Relaxed structures from a DFT study of an adatom of Ti on free-standing monolayer GaS

They can include metastable forms and reference structures, such as a clean host or a free molecule. Learned potentials proposed many of the starting structures, and made any amorphous part.

A slab (Ga72S72Ti, charge -1, net moment 1 μB), relaxed in rev-vdW-DF2:
145
Lattice="21.6599 0 0 -10.83 18.7581 0 0 0 21" pbc="T T F"
S 0.04 2.259 7.699
S -8.879 17.647 7.748
S 8.848 17.623 7.731
S 7.225 2.094 8.097
S 10.842 2.088 8.115
S 14.46 2.085 8.115
S 5.421 5.214 8.096
S 9.038 5.216 8.11
S 12.652 5.212 8.119
S 16.272 5.206 8.125
S -3.604 8.331 8.131
S -0.009 8.336 8.119
S 3.602 8.338 8.102
S 7.225 8.343 8.112
S 10.84 8.34 8.114
S 14.45 8.335 8.13
S -5.421 11.472 8.118
S -1.816 11.462 8.127
S 1.794 11.459 8.113
S 5.409 11.463 8.099
S 9.033 11.472 8.103
S 12.631 11.472 8.112
S -3.618 14.593 8.107
S -0.013 14.591 8.115
S 3.592 14.581 8.099
S -1.814 17.719 8.103
S 1.796 17.714 8.106
S 18.089 2.047 8.189
S 3.596 2.087 8.185
S -1.802 5.206 8.206
S 1.799 5.208 8.191
S -7.241 14.604 8.171
S 7.218 14.588 8.17
S 10.826 14.629 8.193
S -5.426 17.731 8.164
S 5.399 17.708 8.154
Ga -0.017 0.032 8.394
Ga 7.226 0.02 9.207
Ga 14.426 0.006 9.211
Ga -1.667 3.07 9.208
Ga 1.697 3.066 9.195
Ga 5.432 3.142 9.209
Ga 9.032 3.13 9.198
Ga 12.659 3.125 9.208
Ga 16.275 3.124 9.222
Ga 14.47 6.24 9.217
Ga 3.624 6.258 9.211
Ga 7.223 6.253 9.196
Ga 10.847 6.253 9.204
Ga -5.399 9.383 9.217
Ga -1.806 9.372 9.231
Ga 1.791 9.37 9.208
Ga 5.404 9.379 9.193
Ga 9.033 9.388 9.199
Ga 12.645 9.385 9.208
Ga -3.618 12.512 9.212
Ga -0.01 12.504 9.207
Ga 3.6 12.5 9.197
Ga 7.217 12.487 9.207
Ga 10.83 12.507 9.218
Ga 14.433 12.504 9.22
Ga -5.41 15.631 9.225
Ga -1.818 15.637 9.202
Ga 1.797 15.631 9.2
Ga 5.382 15.619 9.22
Ga -9.038 15.776 9.192
Ga 9.017 15.763 9.187
Ga -7.324 18.72 9.178
Ga 7.3 18.685 9.203
Ga -0.006 18.756 9.197
Ga -3.613 6.259 9.291
Ga -0.004 6.279 9.294
Ga 10.66 18.559 10.718
Ga 20.232 2.077 11.475
Ga 7.227 0.02 11.657
Ga 10.815 -0.001 11.656
Ga 14.399 0.002 11.662
Ga 1.708 3.112 11.718
Ga 5.44 3.147 11.658
Ga 9.037 3.131 11.659
Ga 12.671 3.124 11.669
Ga 16.322 3.116 11.671
Ga -3.528 6.229 11.745
Ga -0.087 6.236 11.745
Ga 14.484 6.232 11.678
Ga 3.624 6.273 11.657
Ga 7.226 6.254 11.657
Ga 10.85 6.252 11.662
Ga -5.395 9.386 11.676
Ga -1.806 9.374 11.697
Ga 1.783 9.369 11.669
Ga 5.404 9.379 11.652
Ga 9.035 9.386 11.66
Ga 12.646 9.382 11.669
Ga -3.619 12.516 11.674
Ga -0.011 12.506 11.665
Ga 3.593 12.492 11.658
Ga 7.207 12.477 11.655
Ga 10.829 12.508 11.668
Ga 14.436 12.508 11.67
Ga -5.415 15.635 11.676
Ga -1.821 15.638 11.664
Ga 1.79 15.629 11.662
Ga 5.365 15.592 11.671
Ga 9.005 15.75 11.696
Ga -9.043 15.783 11.694
Ga 7.201 18.623 11.729
Ga -7.314 18.736 11.684
S 18.135 1.995 12.664
S 3.615 2.095 12.689
S 10.844 2.086 12.744
S -1.81 5.168 12.742
S 1.838 5.247 12.722
S 9.038 5.217 12.747
S 7.224 8.343 12.738
S 7.192 14.548 12.712
S -7.234 14.593 12.727
S 10.822 14.631 12.693
S -5.411 17.743 12.713
S 7.234 2.097 12.761
S 14.474 2.08 12.756
S 5.43 5.222 12.76
S 12.649 5.21 12.756
S 16.267 5.189 12.783
S 10.836 8.337 12.752
S 14.449 8.335 12.752
S -3.62 8.368 12.788
S 0.005 8.369 12.793
S 3.614 8.35 12.756
S -5.423 11.477 12.766
S -1.814 11.481 12.761
S 1.795 11.463 12.75
S 5.401 11.451 12.752
S 9.025 11.465 12.762
S 12.63 11.468 12.768
S -3.613 14.599 12.772
S -0.016 14.595 12.75
S 3.569 14.559 12.768
S -1.815 17.723 12.757
S 1.77 17.713 12.756
S 5.306 17.662 12.76
Ti 21.577 0.069 13.054
S -8.821 17.637 13.136
S 8.711 17.538 13.192
S 0.11 2.419 13.301

A slab (Ga72S72Ti, charge -2), relaxed in rev-vdW-DF2:
145
Lattice="21.6599 0 0 -10.83 18.7581 0 0 0 21" pbc="T T F"
S 0.031 2.255 7.674
S -8.851 17.612 7.693
S 8.846 17.66 7.674
S 7.218 2.09 8.103
S 10.834 2.087 8.12
S 14.449 2.079 8.116
S 5.412 5.209 8.111
S 9.028 5.218 8.12
S 12.641 5.213 8.125
S 16.262 5.206 8.125
S -3.603 8.318 8.131
S -0.01 8.325 8.127
S 3.599 8.33 8.12
S 7.218 8.346 8.129
S 10.829 8.347 8.123
S 14.442 8.335 8.133
S -1.809 11.449 8.129
S -5.413 11.456 8.112
S 1.799 11.451 8.129
S 5.409 11.468 8.129
S 9.011 11.485 8.117
S 12.627 11.475 8.11
S -7.209 14.584 8.14
S -3.6 14.581 8.098
S -0.003 14.582 8.116
S 3.6 14.575 8.121
S -1.808 17.715 8.103
S 1.804 17.708 8.114
S 18.067 2.038 8.188
S 3.582 2.073 8.201
S -1.807 5.192 8.214
S 1.793 5.201 8.192
S 7.204 14.586 8.192
S 10.837 14.643 8.171
S -5.417 17.722 8.159
S 5.41 17.694 8.184
Ga 21.649 -0.001 8.334
Ga 7.226 0.01 9.209
Ga -1.677 3.039 9.201
Ga 1.67 3.048 9.202
Ga 5.418 3.131 9.218
Ga 9.023 3.128 9.203
Ga 12.654 3.121 9.211
Ga 16.265 3.118 9.222
Ga 3.608 6.248 9.228
Ga 14.462 6.241 9.22
Ga 7.212 6.257 9.209
Ga 10.837 6.261 9.211
Ga -5.398 9.372 9.215
Ga -1.806 9.36 9.234
Ga 1.789 9.363 9.221
Ga 5.396 9.386 9.215
Ga 9.024 9.41 9.214
Ga 12.636 9.396 9.212
Ga -3.612 12.502 9.206
Ga -0.004 12.496 9.213
Ga 3.603 12.5 9.229
Ga 10.816 12.535 9.205
Ga 14.439 12.499 9.207
Ga -5.397 15.62 9.212
Ga -1.806 15.629 9.198
Ga 1.809 15.621 9.211
Ga -9.007 15.757 9.175
Ga 8.991 15.785 9.177
Ga -7.348 18.692 9.175
Ga 0.001 18.749 9.199
Ga 7.329 18.67 9.224
Ga 3.61 18.755 9.223
Ga 18.044 6.245 9.293
Ga -0.006 6.264 9.302
Ga 7.209 12.501 9.285
Ga 5.383 15.611 9.295
Ga -10.649 18.744 10.656
Ga 20.215 1.982 11.45
Ga 9.687 16.538 11.439
Ga 7.224 0.008 11.658
Ga 1.67 3.061 11.727
Ga 5.422 3.133 11.665
Ga 9.027 3.131 11.665
Ga 12.666 3.123 11.672
Ga 16.312 3.109 11.668
Ga -3.531 6.212 11.747
Ga 14.475 6.239 11.682
Ga 3.6 6.253 11.676
Ga 7.215 6.262 11.669
Ga 10.84 6.266 11.668
Ga -5.394 9.372 11.673
Ga -1.808 9.358 11.7
Ga 1.779 9.357 11.683
Ga 5.393 9.389 11.673
Ga 9.026 9.43 11.675
Ga 12.63 9.412 11.673
Ga -7.215 12.494 11.658
Ga -3.613 12.504 11.668
Ga -0.008 12.496 11.672
Ga 3.596 12.492 11.693
Ga 7.19 12.587 11.74
Ga 10.792 12.598 11.652
Ga -5.377 15.631 11.664
Ga -1.804 15.63 11.659
Ga 1.805 15.615 11.673
Ga -8.931 15.726 11.703
Ga -7.365 18.708 11.68
Ga 3.579 18.747 11.673
Ga -0.01 18.751 11.657
Ga -0.087 6.213 11.755
Ga 5.44 15.538 11.751
Ga 7.204 18.581 11.768
S 18.116 1.993 12.65
S 10.834 14.742 12.614
S 3.597 2.07 12.681
S 10.836 2.084 12.744
S -1.816 5.143 12.738
S 1.819 5.221 12.742
S 14.437 8.346 12.75
S 7.222 8.351 12.747
S 12.61 11.51 12.746
S -7.155 14.559 12.743
S -5.402 17.727 12.707
S 7.227 2.089 12.763
S 14.463 2.081 12.759
S 5.421 5.212 12.768
S 9.032 5.218 12.752
S 12.639 5.214 12.756
S 16.255 5.189 12.782
S 3.603 8.332 12.767
S -3.623 8.352 12.79
S -0.005 8.351 12.8
S 10.829 8.352 12.755
S 1.782 11.447 12.764
S 5.386 11.435 12.781
S -5.416 11.46 12.758
S -1.816 11.467 12.76
S 9.034 11.501 12.772
S -3.588 14.585 12.766
S -0.016 14.586 12.754
S 3.549 14.554 12.794
S 7.227 14.591 12.759
S -1.81 17.716 12.753
S 1.766 17.709 12.759
S 5.292 17.654 12.784
Ti 21.578 0.023 12.982
S -8.799 17.586 13.163
S 0.083 2.356 13.32
S 8.685 17.602 13.326
